Relaxed crystal structures

KLiSiF6 (F-43m), relaxed in r2SCAN:
{"group": "F-43m", "cell": {"a": 7.602}, "sites": [["K", "4c", 0.25, 0.25, 0.25], ["Li", "4b", 0.5, 0.5, 0.5], ["Si", "4a", 0, 0, 0], ["F", "24f", 0.2237, 0, 0]]}

KLiSiF6 (P63mc), relaxed in r2SCAN:
{"group": "P6_3mc", "cell": {"a": 5.524, "c": 8.71}, "sites": [["K", "2a", 0, 0, 0.64], ["Li", "2b", "1/3", "2/3", 0.603], ["Si", "2b", "1/3", "2/3", 0.2986], ["F", "6c", 0.1903, 0.8097, 0.4117], ["F", "6c", 0.4788, 0.5212, 0.186]]}

KLiSiF6 (P42/mmc), relaxed in r2SCAN:
{"group": "P4_2/mmc", "cell": {"a": 5.268, "c": 8.037}, "sites": [["K", "2e", 0, 0, 0.25], ["Si", "2c", 0, 0.5, 0], ["Li", "2d", 0, 0.5, 0.5], ["F", "4i", 0, 0.5, 0.2109], ["F", "8q", 0.2259, 0.2687, 0]]}

K2SiF6 (R-3m), relaxed in r2SCAN:
{"group": "R-3m", "cell": {"a": 5.564, "c": 27.859}, "sites": [["K", "6c", 0, 0, 0.1319], ["K", "6c", 0, 0, 0.294], ["Si", "6c", 0, 0, 0.4191], ["F", "18h", 0.1456, 0.8544, 0.4534], ["F", "18h", 0.8566, 0.1434, 0.3837]]}
